Relaxed structures: P4/mbm RbAlF4(001) on Pnma Ca2Ge(001)

3 cells of RbAlF4(001) on 2 of Ca2Ge(001), with [100] along [010]; the film is strained by +0.1% and −5.0% in the plane and +1.8% along its normal. The learned potential PET-MAD placed the film on the substrate, for up to three pairs of terminations. DFT then relaxed up to 6 Å on each side of the interface, with the rest of the substrate held and the rest of the film rigid, and the same atoms of each slab alone.

The interface (18 Al, 40 Ca, 72 F, 20 Ge and 18 Rb atoms), relaxed in r2SCAN+rVV10:
168
Lattice="4.8228 0 0 0 15.2309 0 0 0 56" pbc="T T F"
Ca 3.617 3.532 7.207
Ca 3.617 11.148 7.207
Ge 1.203 1.95 7.866
Ca 1.197 6.615 7.865
Ge 1.203 9.566 7.866
Ca 1.197 14.23 7.865
Ca 3.615 1.082 9.368
Ca 3.615 8.698 9.368
Ge 3.609 5.694 9.491
Ge 3.609 13.31 9.491
Ca 1.204 3.701 10.257
Ca 1.204 11.317 10.257
Ca 1.208 7.516 11.536
Ca 1.208 15.131 11.536
Ge 3.617 1.931 12.216
Ge 3.617 9.546 12.216
Ca 3.617 4.983 12.456
Ca 3.617 12.598 12.456
Ca 1.206 2.633 13.83
Ca 1.206 10.248 13.83
Ge 1.206 5.685 14.071
Ge 1.206 13.3 14.071
Ca 3.617 0.141 14.748
Ca 3.617 7.756 14.748
Ca 3.617 3.948 16.038
Ca 3.617 11.564 16.038
Ge 1.206 1.877 16.715
Ge 1.206 9.493 16.715
Ca 1.206 6.44 16.956
Ca 1.206 14.056 16.956
Ca 3.617 1.175 18.329
Ca 3.617 8.79 18.329
Ge 3.617 5.738 18.57
Ge 3.617 13.354 18.57
Ca 1.206 3.667 19.247
Ca 1.206 11.283 19.247
Ca 1.206 7.475 20.537
Ca 1.206 15.09 20.537
Ge 3.617 1.931 21.214
Ge 3.617 9.546 21.214
Ca 3.617 4.983 21.455
Ca 3.617 12.598 21.455
Ca 1.206 2.633 22.828
Ca 1.206 10.248 22.828
Ge 1.206 5.685 23.069
Ge 1.206 13.3 23.069
Ca 3.616 0.101 23.731
Ca 3.616 7.71 23.694
Ca 3.614 11.558 24.968
Ca 3.615 3.927 25.079
Ge 1.203 1.927 25.841
Ge 1.199 9.61 25.756
Ca 1.202 6.6 25.893
Ca 1.202 14.105 25.917
Ca 3.608 8.76 27.27
Ca 3.615 0.954 27.414
Ge 3.614 5.765 27.396
Ge 3.612 13.222 27.37
Ca 1.204 4.191 28.079
Ca 1.202 11.662 28.147
Rb 3.747 7.71 30.756
Rb 3.701 13.075 30.83
Rb 3.691 2.829 30.878
F 3.956 10.37 31.587
F 1.293 12.595 31.622
F 3.983 0.32 31.661
F 1.281 2.562 31.709
F 3.997 5.277 31.744
F 1.331 7.493 31.704
F 2.321 9.279 33.187
F 2.336 14.349 33.162
F 2.319 4.215 33.298
Al 3.819 0.138 33.408
F 2.907 1.706 33.449
Al 1.401 7.735 33.443
F 4.713 8.7 33.371
Al 3.818 10.274 33.356
F 2.925 11.852 33.387
Al 1.398 12.793 33.389
F 4.731 13.802 33.375
Al 1.389 2.666 33.482
F 4.7 3.624 33.513
Al 3.826 5.217 33.49
F 2.931 6.78 33.503
F 0.501 11.241 33.603
F 0.503 1.101 33.674
F 0.513 6.17 33.729
F 3.687 10.202 35.135
F 3.672 0.025 35.168
F 1.46 2.774 35.242
F 1.443 7.928 35.201
F 1.458 12.951 35.153
F 3.689 5.133 35.251
Rb 1.366 0.157 36.605
Rb 3.778 2.695 36.605
Rb 1.366 5.234 36.605
Rb 3.778 7.772 36.605
Rb 1.366 10.311 36.605
Rb 3.778 12.849 36.605
F 3.779 0.157 38.004
F 1.365 2.695 38.004
F 3.779 5.234 38.004
F 1.365 7.772 38.004
F 3.779 10.31 38.004
F 1.365 12.849 38.004
Al 3.777 0.156 39.778
F 0.463 1.128 39.779
F 2.874 1.723 39.78
Al 1.365 2.695 39.778
F 4.677 3.664 39.778
F 2.267 4.263 39.778
Al 3.777 5.233 39.778
F 0.463 6.205 39.779
F 2.874 6.8 39.78
Al 1.365 7.772 39.778
F 4.677 8.741 39.778
F 2.267 9.34 39.778
Al 3.777 10.31 39.778
F 0.463 11.282 39.779
F 2.874 11.877 39.78
Al 1.365 12.849 39.778
F 4.677 13.818 39.778
F 2.267 14.417 39.778
F 3.777 0.156 41.553
F 1.366 2.697 41.552
F 3.777 5.232 41.553
F 1.366 7.774 41.552
F 3.777 10.309 41.553
F 1.366 12.851 41.552
Rb 1.366 0.157 42.951
Rb 3.778 2.695 42.951
Rb 1.366 5.234 42.951
Rb 3.778 7.772 42.951
Rb 1.366 10.311 42.951
Rb 3.778 12.849 42.951
F 3.772 0.159 44.373
F 1.366 2.691 44.384
F 3.772 5.236 44.373
F 1.366 7.768 44.384
F 3.772 10.313 44.373
F 1.366 12.845 44.384
Al 3.774 0.154 46.14
F 4.675 3.668 46.139
Al 3.774 5.231 46.14
F 4.675 8.745 46.139
Al 3.774 10.308 46.14
F 4.675 13.822 46.139
F 0.468 1.119 46.159
F 2.87 1.716 46.16
Al 1.362 2.693 46.16
F 2.254 4.269 46.16
F 0.468 6.196 46.159
F 2.87 6.793 46.16
Al 1.362 7.77 46.16
F 2.254 9.346 46.16
F 0.468 11.273 46.159
F 2.87 11.87 46.16
Al 1.362 12.847 46.16
F 2.254 14.423 46.16
F 3.774 0.143 47.918
F 1.349 2.696 47.941
F 3.774 5.22 47.918
F 1.349 7.773 47.941
F 3.774 10.297 47.918
F 1.349 12.85 47.941
Rb 1.363 0.157 48.838
Rb 1.363 5.234 48.838
Rb 1.363 10.311 48.838

The strained slab of P4/mbm RbAlF4(001) alone (18 Al, 72 F and 18 Rb atoms), relaxed in r2SCAN+rVV10:
108
Lattice="4.8228 0 0 0 15.2309 0 0 0 32" pbc="T T F"
Rb 3.807 2.631 6.968
Rb 3.808 7.709 6.964
Rb 3.806 12.787 6.969
F 3.638 0.099 7.865
F 1.399 2.854 7.88
F 3.638 5.178 7.854
F 1.4 7.941 7.878
F 3.633 10.251 7.853
F 1.397 13.031 7.88
F 0.419 1.178 9.496
F 0.418 6.256 9.486
F 0.416 11.335 9.477
Al 3.74 0.184 9.631
F 2.849 1.762 9.622
Al 1.338 2.734 9.647
F 4.635 3.687 9.647
Al 3.741 5.261 9.621
F 2.848 6.839 9.614
Al 1.337 7.812 9.644
F 4.634 8.765 9.649
Al 3.74 10.339 9.62
F 2.848 11.918 9.609
Al 1.337 12.889 9.646
F 4.633 13.84 9.661
F 2.229 4.3 9.803
F 2.229 9.377 9.81
F 2.23 14.452 9.82
F 3.837 0.255 11.404
F 1.302 2.629 11.414
F 3.837 5.329 11.395
F 1.302 7.699 11.411
F 3.84 10.412 11.393
F 1.303 12.766 11.411
Rb 1.364 0.169 12.822
Rb 3.775 2.707 12.823
Rb 1.364 5.246 12.822
Rb 3.775 7.784 12.823
Rb 1.364 10.323 12.822
Rb 3.775 12.861 12.823
F 3.777 0.169 14.221
F 1.363 2.707 14.221
F 3.777 5.246 14.221
F 1.363 7.784 14.221
F 3.777 10.323 14.221
F 1.363 12.861 14.221
Al 3.775 0.168 15.995
F 0.461 1.14 15.996
F 2.872 1.735 15.997
Al 1.363 2.707 15.995
F 4.675 3.676 15.996
F 2.264 4.276 15.996
Al 3.775 5.245 15.995
F 0.461 6.217 15.996
F 2.872 6.812 15.997
Al 1.363 7.784 15.995
F 4.675 8.753 15.996
F 2.264 9.353 15.996
Al 3.775 10.322 15.995
F 0.461 11.294 15.996
F 2.872 11.889 15.997
Al 1.363 12.861 15.995
F 4.675 13.83 15.996
F 2.264 14.43 15.996
F 3.775 0.168 17.77
F 1.364 2.709 17.77
F 3.775 5.245 17.77
F 1.364 7.786 17.77
F 3.775 10.322 17.77
F 1.364 12.863 17.77
Rb 1.364 0.169 19.168
Rb 3.775 2.707 19.169
Rb 1.364 5.246 19.168
Rb 3.775 7.784 19.169
Rb 1.364 10.323 19.168
Rb 3.775 12.861 19.169
F 3.77 0.171 20.59
F 1.363 2.703 20.601
F 3.77 5.248 20.59
F 1.363 7.78 20.601
F 3.77 10.325 20.59
F 1.363 12.857 20.601
Al 3.772 0.167 22.357
F 0.466 1.131 22.377
F 2.868 1.728 22.377
Al 1.36 2.706 22.377
F 4.672 3.681 22.356
F 2.252 4.282 22.377
Al 3.772 5.244 22.357
F 0.466 6.208 22.377
F 2.868 6.805 22.377
Al 1.36 7.783 22.377
F 4.672 8.758 22.356
F 2.252 9.359 22.377
Al 3.772 10.321 22.357
F 0.466 11.285 22.377
F 2.868 11.882 22.377
Al 1.36 12.86 22.377
F 4.672 13.835 22.356
F 2.252 14.436 22.377
F 3.771 0.155 24.135
F 3.771 5.232 24.135
F 3.771 10.309 24.135
F 1.347 2.708 24.158
F 1.347 7.785 24.158
F 1.347 12.862 24.158
Rb 1.361 0.17 25.055
Rb 1.361 5.247 25.055
Rb 1.361 10.323 25.055
